Crystal record: Sb4SiSe7S (R3m)

This crystal was modelled from V4SiSe8 (F-43m; itself a constructed crystal) by replacing V by Sb, then replacing 12.5% of the Se by S in an ordered pattern.

Structure relaxed by HSE06 in the program VASP. Relaxed separately: r2SCAN (VASP).

Computing times, on virtual CPUs of a shared Intel Xeon server
Method | k-points | One run
HSE06 (VASP) | 2×2×2 | 5.5 min on 2 CPUs
r2SCAN (VASP) | 4×4×4 | 2.9 min on 2 CPUs
MS2 (VASP) | 4×4×4 | 2.4 min on 2 CPUs
MN15-L (VASP) | 4×4×4 | 28 min on 2 CPUs
TPSSh (VASP) | 2×2×2 | 5.3 min on 2 CPUs
One run is the wall time to compute the 13-atom cell from scratch, at fixed geometry with those k-points, plus any analysis of its bands, orbitals and charges, which differs between methods. Semilocal runs correct the energies, forces and stresses of HSE06 (VASP) for a coarse k-mesh, and a single run's time leaves them out.

Spin-orbit coupling is left out of the properties listed below, though the crystal holds Sb. The formation energy's elemental references include the S8 molecule. Optical values are for the mean permittivity over polarisations, from direct transitions, broadened by 0.1 eV or more, and lack excitons, local fields and phonons. They have a k-mesh of their own (6×6×6), which can leave them a few per cent off. For HSE06 they come from its own bands, often on a coarser mesh. The onset of absorption is not the band gap. In tests on known crystals, it was typically 23% too low in PBEsol and 8% too low in r2SCAN, but 9% too high with the hybrid HSE06. The HSE06 k-mesh is coarse, which can put its gap about 0.05 eV off.

The crystal is trigonal (R3m). Its primitive cell in POSCAR format:
Sb4SiSe7S
1.0
0 5.6938 5.6938
5.7135 -0.0197 5.7135
5.6938 5.6938 0
Si Sb S Se
1 4 1 7
Direct
0.9935 0.0195 0.9935
0.6201 0.1397 0.6201
0.621 0.6133 0.1447
0.621 0.6133 0.621
0.1447 0.6133 0.621
0.8871 0.3386 0.8871
0.8838 0.891 0.3414
0.8838 0.891 0.8838
0.3414 0.891 0.8838
0.3836 0.8491 0.3836
0.3802 0.38 0.8596
0.3802 0.38 0.3802
0.8596 0.38 0.3802

Band gap (eV): HSE06 gives 1.11, r2SCAN gives 0.79
Formation energy (eV/atom): HSE06 gives −0.299, r2SCAN gives −0.322
Volume per atom (Å³): HSE06 gives 28.55, r2SCAN gives 28.72
Onset of strong absorption (10 per μm), in eV: HSE06 gives 2.08, r2SCAN gives 1.72

In HSE06 the gap is indirect; the valence edge is mainly Se p and Sb s; the conduction edge is mainly Sb p. PBEsol+D3 in the program GPAW disagrees on the band gap, giving 0.47 eV. PBEsol in the program VASP disagrees on the band gap, giving 0.48 eV.

At 0 K, PBEsol in the program VASP finds no imaginary vibration at the zone centre, though the machine-learned potential MACE-MPA-0 finds almost no stiffness against one strain. Its HSE06 energy of mixing from Sb4SiSe8 and Sb4SiS8 in the F-43m structure is −4 meV/atom.